Relaxed structures: TeO2 on MoSeS

In the stack, the two sheets are strained by up to about 3% to share a cell.

The stack (Mo13O32S13Se13Te16), relaxed in r2SCAN+rVV10:
87
Lattice="11.7338 0 0 -6.1812 9.9736 0 0 0 24.248" pbc="T T F"
Se 6.761 0.257 6.994
Se 3.575 1.027 6.995
Se 0.397 1.794 6.998
Se 8.944 2.56 6.992
Se 5.761 3.328 6.993
Se 2.575 4.093 6.998
Se -0.606 4.865 6.997
Se 7.948 5.629 6.995
Se 4.758 6.393 6.991
Se 1.577 7.165 6.997
Se -1.602 7.929 7
Se -4.789 8.698 6.99
Se 3.763 9.466 6.996
Mo 8.552 0.762 8.693
Mo 5.371 1.527 8.689
Mo 2.187 2.295 8.701
Mo -0.998 3.062 8.692
Mo 7.553 3.828 8.691
Mo 4.367 4.591 8.693
Mo 1.187 5.365 8.697
Mo -1.998 6.129 8.7
Mo 6.551 6.893 8.687
Mo 3.369 7.664 8.693
Mo 0.19 8.434 8.7
Mo -2.996 9.199 8.69
Mo 5.555 9.966 8.693
S 6.761 0.271 10.22
S 3.582 1.024 10.222
S 0.392 1.797 10.225
S 8.943 2.565 10.216
S 5.764 3.324 10.224
S 2.575 4.097 10.23
S -0.605 4.861 10.219
S 7.939 5.627 10.227
S 4.756 6.392 10.209
S 1.582 7.166 10.231
S -1.608 7.934 10.223
S -4.79 8.693 10.206
S 3.764 9.467 10.225
O 8.739 1.529 13.298
O 2.356 1.833 13.294
O 4.267 4.035 13.291
O -2.117 4.316 13.286
O -0.222 6.528 13.286
O 5.139 6.824 13.316
O -4.687 9.026 13.322
O 0.661 9.294 13.302
Te 0.751 0.743 13.834
Te 4.182 2.095 13.821
Te 8.009 3.227 13.82
Te -0.294 4.589 13.82
Te 3.531 5.725 13.825
Te 6.966 7.083 13.833
Te -0.95 8.219 13.828
Te 2.485 9.566 13.83
O 4.112 0.23 14.906
O 6.463 2.189 14.904
O -0.366 2.72 14.905
O 1.986 4.684 14.904
O 6.891 5.215 14.905
O -2.496 7.173 14.908
O 2.41 7.703 14.91
O 4.76 9.668 14.911
O 8.241 0.103 15.611
O 1.408 0.648 15.616
O 3.764 2.602 15.604
O 8.664 3.138 15.603
O -0.715 5.094 15.603
O 4.185 5.63 15.607
O 6.544 7.585 15.617
O -0.294 8.12 15.611
Te 3.692 0.741 16.687
Te 7.119 2.099 16.685
Te -0.786 3.233 16.686
Te 2.642 4.592 16.686
Te 6.469 5.727 16.687
Te -1.838 7.085 16.689
Te 1.989 8.219 16.69
Te 5.417 9.579 16.692
O 5.511 1.015 17.231
O 10.873 1.296 17.234
O 1.031 3.509 17.231
O 6.395 3.787 17.232
O -3.448 6 17.233
O 1.917 6.28 17.234
O 3.807 8.494 17.233
O -2.562 8.776 17.232
